Relaxed point defects in LuTa3O9 (P21/m)

Each is one defect in a periodic cell, named by the atoms that it adds and removes. Nearby atoms may have rearranged, and its site needn't be the most stable one. Unless it was free, the lattice is the bulk crystal's, which may come from another functional.

One interstitial Si atom (Lu8O72SiTa24, charge +2), loosely relaxed in r2SCAN:
105
Lattice="-0.3617 7.4066 8.2102 0.3617 7.4066 -8.2102 -10.3831 7.4066 0" pbc="T T T"
O -8.354 14.449 -7.19
O -5.646 10.596 -6.451
O -0.461 7.932 -6.45
Ta -7.37 11.103 -5.761
Ta -2.234 11.165 -5.754
Ta -2.203 7.348 -5.719
O -2.787 9.256 -5.648
Ta -7.368 14.682 -5.627
O -6.644 12.912 -5.32
Lu -4.827 9.238 -4.646
Lu -10.048 16.673 -4.6
O -3.675 7.058 -4.378
O -8.862 11.438 -4.375
O -3.67 11.453 -4.383
O -8.854 14.393 -4.313
O -1.175 7.738 -3.819
O -6.346 10.752 -3.837
O -1.165 10.779 -3.843
O -6.337 15.115 -3.786
Lu -0.044 5.57 -3.555
Lu -5.184 12.959 -3.551
O -8.528 9.254 -2.87
O -3.378 9.26 -2.863
O -8.597 16.641 -2.791
Ta -7.877 11.115 -2.603
O -2.04 12.963 -2.556
O -2.069 5.557 -2.538
Ta -2.66 7.461 -2.483
Ta -2.622 11.043 -2.507
O -7.204 12.941 -2.511
Ta -7.834 14.874 -2.452
O -4.425 6.942 -1.765
O -9.584 11.626 -1.803
O -4.374 11.598 -1.786
O -4.337 14.313 -1.765
O -9.561 19.024 -1.796
O -9.57 14.298 -1.749
O -1.635 3.204 -0.991
O -1.688 7.874 -0.968
O -1.651 10.682 -0.976
O -6.866 18.078 -1.018
O -7.016 10.597 -0.927
O -6.869 15.245 -0.935
O -7.084 8.049 -0.82
O -9.459 9.305 -0.227
O -4.784 9.27 -0.197
O -9.792 16.67 -0.207
O -4.655 16.671 -0.203
Ta -0.065 3.837 0.015
Ta -5.143 7.369 0.048
Ta -0.008 7.449 -0.01
Ta -5.054 11.19 0.048
Ta -0.025 14.739 0.025
Ta -5.183 14.828 -0.003
Ta -10.343 18.488 -0.037
Si -7.783 9.414 0.077
O -5.828 5.575 0.153
O -0.662 5.59 0.156
O -5.786 12.952 0.156
O -0.546 12.978 0.199
O -3.555 4.162 0.943
O -3.427 11.576 0.932
O -3.534 6.976 0.978
O -8.825 11.641 0.996
O -8.763 14.361 0.98
O -3.519 14.365 0.966
O -8.707 18.973 0.955
O -0.857 3.184 1.731
O -6.012 7.88 1.832
O -0.818 7.915 1.785
O -0.79 10.611 1.771
O -6.012 15.285 1.788
O -5.829 10.701 1.852
Ta -7.703 10.961 2.352
Ta -2.53 7.347 2.521
Ta -2.498 11.156 2.514
Ta -7.725 14.66 2.473
O -3.118 9.26 2.559
O -8.323 16.639 2.561
O -1.821 5.542 2.84
O -8.378 9.173 2.827
O -7.061 12.89 2.822
O -1.807 12.971 2.853
Lu -5.142 9.245 3.591
Lu -10.346 16.649 3.565
O -9.215 11.406 3.818
O -3.991 11.445 3.84
O -4.01 7.072 3.851
O -9.214 14.472 3.872
O -6.704 10.744 4.348
O -1.509 7.735 4.362
O -1.505 10.777 4.365
O -6.706 15.115 4.377
Lu -0.366 5.509 4.613
Lu -5.586 12.923 4.577
O -3.709 9.251 5.359
Ta -8.193 11.03 5.643
Ta -2.971 7.46 5.736
Ta -2.994 11.046 5.722
O -7.578 12.974 5.677
Ta -8.213 14.831 5.669
O -4.731 11.617 6.413
O -9.914 14.31 6.437
O -1.957 7.915 7.23
Ta -5.587 11.117 8.159

One interstitial Si atom (Lu8O72SiTa24, charge +4), loosely relaxed in r2SCAN:
105
Lattice="-0.3617 7.4066 8.2102 0.3617 7.4066 -8.2102 -10.3831 7.4066 0" pbc="T T T"
O -8.4 14.339 -7.198
O -0.477 7.915 -6.459
O -5.664 10.594 -6.427
Ta -2.23 7.343 -5.73
Ta -7.376 11.113 -5.729
Ta -2.229 11.168 -5.729
Ta -7.313 14.611 -5.701
O -2.773 9.256 -5.646
O -6.604 12.899 -5.33
Lu -10.087 16.662 -4.664
Lu -4.798 9.257 -4.603
O -3.669 7.075 -4.367
O -3.668 11.437 -4.367
O -8.843 14.549 -4.442
O -8.836 11.456 -4.305
O -6.391 15.186 -3.889
O -1.157 7.75 -3.831
O -6.351 10.75 -3.783
O -1.157 10.761 -3.831
Lu -0.037 5.588 -3.568
Lu -5.153 12.943 -3.534
O -8.582 16.663 -2.918
O -8.524 9.256 -2.822
O -3.358 9.256 -2.843
O -2.056 5.558 -2.546
Ta -2.621 7.472 -2.476
Ta -2.622 11.04 -2.475
Ta -7.862 11.101 -2.528
O -7.213 12.958 -2.54
O -2.056 12.954 -2.546
Ta -7.835 14.894 -2.489
O -4.392 6.936 -1.775
O -9.568 11.632 -1.761
O -4.393 11.577 -1.776
O -9.558 14.318 -1.787
O -4.365 14.312 -1.784
O -9.557 19.007 -1.786
O -1.624 3.208 -0.979
O -1.645 7.869 -0.958
O -1.645 10.645 -0.957
O -6.876 15.268 -0.979
O -6.876 18.057 -0.978
O -7.164 8.002 -0.709
O -7.165 10.509 -0.707
O -9.551 9.257 -0.221
O -4.812 9.256 -0.228
O -9.736 16.662 -0.204
O -4.662 16.662 -0.206
Ta -0.085 3.847 0.023
Ta -0.084 14.668 0.022
Ta -5.202 14.815 -0.015
Ta -10.364 14.868 0.003
Ta -10.362 18.456 0.003
Ta -5.202 18.51 -0.014
O -5.814 5.566 0.13
Ta -5.089 7.347 0.062
Si -7.952 9.254 0.109
Ta -5.089 11.165 0.063
O -5.814 12.945 0.129
O -0.621 5.591 0.195
O -0.619 12.922 0.196
O -3.47 6.96 0.95
O -3.551 4.159 0.962
O -8.763 11.585 1.014
O -3.469 11.552 0.951
O -8.724 14.353 0.999
O -3.55 14.353 0.961
O -8.725 18.973 1.001
O -0.838 3.19 1.751
O -5.922 7.814 1.82
O -0.793 7.914 1.789
O -8.03 9.258 1.824
O -0.793 10.598 1.79
O -5.921 10.7 1.82
O -6.025 15.324 1.783
Ta -2.516 7.348 2.522
Ta -2.515 11.163 2.524
Ta -7.676 11.307 2.51
Ta -7.737 14.804 2.481
O -3.108 9.256 2.565
O -8.375 16.662 2.588
O -1.814 5.54 2.854
O -6.964 13.018 2.881
O -1.814 12.972 2.854
Lu -5.156 9.255 3.559
Lu -10.386 16.661 3.626
O -4.006 7.065 3.843
O -9.204 11.368 3.77
O -4.007 11.447 3.844
O -9.198 14.462 3.905
O -6.751 10.733 4.323
O -1.507 7.721 4.377
O -1.507 10.789 4.377
O -6.713 15.169 4.427
Lu -0.399 5.514 4.641
Lu -5.517 12.975 4.681
O -3.711 9.256 5.35
Ta -2.994 7.467 5.73
Ta -8.196 11.024 5.723
Ta -2.995 11.045 5.731
O -7.577 12.961 5.672
Ta -8.225 14.817 5.682
O -4.727 11.606 6.429
O -9.931 14.287 6.448
O -1.987 7.898 7.232

One interstitial Si atom (Lu8O72SiTa24), loosely relaxed in r2SCAN:
105
Lattice="-0.3617 7.4066 8.2102 0.3617 7.4066 -8.2102 -10.3831 7.4066 0" pbc="T T T"
Ta -4.839 11.097 -8.181
O -8.392 14.362 -7.238
O -0.473 7.925 -6.444
O -5.642 10.618 -6.411
Ta -2.197 7.349 -5.734
O -2.83 9.233 -5.66
Ta -7.415 11.122 -5.729
Ta -2.227 11.138 -5.735
Ta -7.415 14.799 -5.728
O -6.697 12.961 -5.348
Lu -4.856 9.247 -4.653
Lu -9.958 16.693 -4.661
O -8.879 11.422 -4.383
O -3.713 11.416 -4.379
O -8.88 14.497 -4.383
O -3.647 7.059 -4.35
O -1.165 10.776 -3.877
O -1.145 7.757 -3.844
O -6.363 10.767 -3.817
O -6.363 15.154 -3.817
Lu -0.014 5.551 -3.593
Lu -5.227 12.96 -3.594
O -3.369 9.261 -2.879
O -8.575 9.27 -2.812
O -8.574 16.651 -2.811
O -2.039 5.554 -2.555
O -7.276 12.96 -2.568
O -2.048 12.961 -2.606
Ta -2.649 7.477 -2.54
Ta -7.815 11.045 -2.493
Ta -2.655 11.071 -2.509
Ta -7.815 14.875 -2.493
O -4.344 6.934 -1.759
O -9.6 11.597 -1.799
O -4.366 11.613 -1.79
O -9.6 14.322 -1.8
O -4.366 14.308 -1.79
O -9.569 19.037 -1.741
O -1.716 3.225 -0.965
O -1.717 7.883 -0.965
O -1.659 10.656 -0.997
O -6.867 7.873 -0.923
O -6.888 10.686 -0.949
O -6.889 15.234 -0.949
O -6.866 18.047 -0.923
O -9.761 9.219 -0.21
O -4.639 9.269 -0.205
O -9.762 16.702 -0.21
O -4.639 16.652 -0.205
Ta -0.041 3.537 -0.128
Ta -0.041 7.569 -0.128
Ta -5.201 7.419 0.029
Ta -5.209 11.108 0.025
Ta -0.031 11.164 -0.007
Ta -5.208 14.814 0.024
Ta -0.031 14.759 -0.007
O -5.749 5.554 0.155
O -5.788 12.96 0.162
O -0.65 12.961 0.225
O -0.407 5.553 0.331
O -3.521 4.133 0.939
O -3.521 6.974 0.938
O -8.846 11.575 1.019
O -3.518 11.567 0.962
O -8.846 14.345 1.019
O -3.517 14.354 0.96
O -8.754 18.965 0.972
O -0.855 3.204 1.737
O -0.855 7.903 1.736
O -6.004 7.897 1.799
O -6.006 10.637 1.775
O -0.836 10.589 1.765
Si -9.691 12.96 1.763
O -6.005 15.284 1.776
Ta -2.589 7.377 2.475
Ta -2.559 11.165 2.477
O -8.288 9.292 2.56
O -3.193 9.282 2.55
Ta -7.656 11.366 2.63
Ta -7.656 14.556 2.629
O -8.288 16.629 2.559
O -2.015 5.554 2.85
O -1.814 12.96 2.86
O -6.543 12.961 2.968
Lu -10.321 16.634 3.547
Lu -5.22 9.27 3.557
O -4.076 7.099 3.831
O -9.18 11.357 3.946
O -4.01 11.457 3.861
O -9.18 14.565 3.945
O -1.526 7.739 4.333
O -6.696 10.784 4.439
O -1.508 10.756 4.366
O -6.697 15.138 4.439
Lu -0.378 5.555 4.452
Lu -5.496 12.962 4.82
O -3.732 9.254 5.331
Ta -3.016 7.445 5.7
Ta -3.01 11.037 5.67
O -7.607 12.961 5.691
Ta -8.207 11.049 5.778
Ta -8.208 14.872 5.777
O -4.705 11.583 6.451
O -9.931 14.291 6.469
O -2.021 7.859 7.213

One interstitial Si atom (Lu8O72SiTa24, charge +1, atomic moments summing to 0.7 μB), loosely relaxed in r2SCAN:
105
Lattice="-0.3617 7.4066 8.2102 0.3617 7.4066 -8.2102 -10.3831 7.4066 0" pbc="T T T"
Ta -4.837 11.101 -8.186
O -8.386 14.357 -7.233
O -0.467 7.925 -6.441
O -5.646 10.618 -6.41
Ta -2.194 7.348 -5.732
O -2.808 9.24 -5.655
Ta -2.216 11.143 -5.734
Ta -7.405 11.15 -5.725
Ta -7.405 14.77 -5.725
O -6.678 12.96 -5.338
Lu -4.836 9.265 -4.648
Lu -9.978 16.669 -4.634
O -3.661 7.059 -4.36
O -8.873 11.43 -4.379
O -3.694 11.43 -4.379
O -8.873 14.491 -4.379
O -1.16 10.772 -3.868
O -1.156 7.747 -3.839
O -6.358 10.769 -3.816
O -6.357 15.152 -3.816
Lu -0.019 5.552 -3.588
Lu -5.21 12.962 -3.573
O -3.368 9.264 -2.876
O -8.573 9.273 -2.81
O -8.572 16.648 -2.809
O -7.269 12.96 -2.563
O -2.032 12.961 -2.594
O -2.045 5.554 -2.549
Ta -2.672 7.466 -2.544
Ta -7.809 11.047 -2.489
Ta -2.64 11.066 -2.502
Ta -7.809 14.873 -2.489
O -4.369 6.92 -1.778
O -9.6 11.597 -1.794
O -4.361 11.611 -1.785
O -9.599 14.323 -1.794
O -4.361 14.311 -1.785
O -9.57 19.039 -1.743
O -1.719 3.221 -0.975
O -1.719 7.887 -0.975
O -1.652 10.652 -0.988
O -6.87 7.868 -0.92
O -6.883 10.686 -0.944
O -6.884 15.235 -0.944
O -6.869 18.053 -0.921
O -9.748 9.215 -0.205
O -4.637 9.264 -0.198
O -9.748 16.706 -0.206
O -4.637 16.657 -0.197
Ta -0.053 3.514 -0.143
Ta -0.052 7.594 -0.144
Ta -5.198 7.415 0.024
Ta -5.199 11.11 0.015
Ta -0.032 11.168 0.002
Ta -5.198 14.813 0.015
Ta -0.032 14.754 0.003
O -5.75 5.554 0.173
O -5.772 12.961 0.174
O -0.65 12.961 0.229
O -0.413 5.554 0.338
O -3.516 4.136 0.945
O -3.516 6.972 0.943
O -8.813 11.598 0.996
O -3.518 11.561 0.965
O -8.813 14.323 0.995
O -3.518 14.36 0.964
O -8.748 18.971 0.978
O -0.831 3.215 1.738
O -0.831 7.892 1.737
Si -9.708 12.96 1.687
O -6.008 7.896 1.8
O -6.012 10.622 1.787
O -0.828 10.59 1.768
O -6.012 15.299 1.787
Ta -2.578 7.371 2.475
Ta -2.555 11.167 2.478
O -8.3 9.282 2.56
O -3.169 9.274 2.555
Ta -7.685 11.247 2.615
Ta -7.686 14.674 2.614
O -8.3 16.639 2.56
O -1.946 5.554 2.849
O -6.731 12.96 2.933
O -1.816 12.961 2.859
Lu -5.196 9.248 3.561
Lu -10.341 16.657 3.574
O -4.056 7.085 3.83
O -9.197 11.341 3.941
O -4.022 11.456 3.85
O -9.198 14.581 3.94
O -1.522 7.743 4.342
O -6.708 10.767 4.418
O -1.518 10.767 4.371
O -6.708 15.153 4.418
Lu -0.361 5.555 4.497
Lu -5.537 12.961 4.751
O -3.73 9.251 5.334
Ta -3.001 7.449 5.707
Ta -3.034 11.048 5.667
O -7.617 12.96 5.674
Ta -8.209 11.046 5.782
Ta -8.209 14.875 5.783
O -4.73 11.595 6.433
O -9.932 14.29 6.467
O -2.014 7.864 7.223

One interstitial Si atom (Lu8O72SiTa24, charge +3, atomic moments summing to 0.6 μB), loosely relaxed in r2SCAN:
105
Lattice="-0.3617 7.4066 8.2102 0.3617 7.4066 -8.2102 -10.3831 7.4066 0" pbc="T T T"
O -8.358 14.424 -7.221
O -0.46 7.92 -6.463
O -5.638 10.606 -6.434
Ta -7.353 11.15 -5.763
Ta -2.206 7.347 -5.729
Ta -2.207 11.162 -5.73
Ta -7.377 14.731 -5.663
O -2.77 9.256 -5.647
O -6.656 12.943 -5.328
Lu -4.805 9.254 -4.634
Lu -10.019 16.662 -4.63
O -3.664 7.067 -4.376
O -8.86 11.449 -4.363
O -3.663 11.444 -4.375
O -8.863 14.451 -4.348
O -1.159 7.737 -3.828
O -6.345 10.766 -3.834
O -1.159 10.774 -3.826
O -6.348 15.138 -3.814
Lu -0.043 5.585 -3.565
Lu -5.183 12.963 -3.562
O -8.536 9.256 -2.867
O -3.369 9.256 -2.851
O -8.571 16.663 -2.837
Ta -7.88 11.116 -2.615
O -2.064 5.551 -2.544
Ta -2.633 7.468 -2.49
Ta -2.634 11.043 -2.489
O -7.209 12.947 -2.521
O -2.065 12.961 -2.544
Ta -7.83 14.883 -2.467
O -4.399 6.929 -1.776
O -9.573 11.623 -1.788
O -4.399 11.584 -1.774
O -9.563 14.307 -1.763
O -4.353 14.308 -1.778
O -9.563 19.018 -1.762
O -1.607 3.197 -0.986
O -1.664 7.849 -0.961
O -1.664 10.666 -0.959
O -6.866 15.257 -0.952
O -6.866 18.07 -0.953
O -7.062 7.968 -0.896
O -7.06 10.546 -0.895
O -9.45 9.258 -0.24
O -4.798 9.256 -0.207
O -9.769 16.663 -0.197
O -4.642 16.664 -0.204
Si -7.793 9.256 -0.069
Ta -0.048 3.815 0.014
Ta -5.113 7.349 0.04
Ta -5.115 11.169 0.04
Ta -0.047 14.698 0.014
Ta -5.179 14.817 -0.022
Ta -10.371 14.857 -0.005
Ta -10.369 18.467 -0.006
O -5.807 5.563 0.156
O -0.588 5.562 0.199
O -5.806 12.952 0.156
O -0.586 12.952 0.201
O -3.526 4.158 0.96
O -3.507 6.964 0.965
O -8.724 11.501 0.99
O -3.508 11.55 0.966
O -8.728 14.347 0.97
O -3.526 14.355 0.959
O -8.728 18.979 0.972
O -0.822 3.185 1.746
O -6.007 7.873 1.801
O -0.811 7.91 1.781
O -6.006 10.639 1.802
O -0.81 10.601 1.781
O -6 15.313 1.776
Ta -7.715 14.761 2.447
Ta -2.529 7.35 2.521
Ta -7.741 11.18 2.544
Ta -2.528 11.159 2.52
O -3.13 9.256 2.563
O -8.333 16.662 2.56
O -8.332 9.255 2.664
O -1.817 5.545 2.851
O -7.018 12.973 2.881
O -1.816 12.966 2.851
Lu -5.173 9.254 3.571
Lu -10.365 16.659 3.565
O -4.015 7.071 3.842
O -4.014 11.44 3.844
O -9.223 14.468 3.846
O -9.224 11.468 3.862
O -1.515 7.734 4.367
O -6.708 10.779 4.397
O -1.513 10.776 4.367
O -6.707 15.151 4.375
Lu -0.404 5.517 4.645
Lu -5.546 12.954 4.646
O -3.721 9.256 5.355
Ta -8.243 14.802 5.593
Ta -2.985 7.47 5.729
Ta -8.191 11.038 5.74
Ta -2.985 11.04 5.728
O -7.57 12.972 5.689
O -4.714 11.612 6.432
O -9.935 14.296 6.422
O -1.969 7.91 7.225
Ta -5.544 11.111 8.189
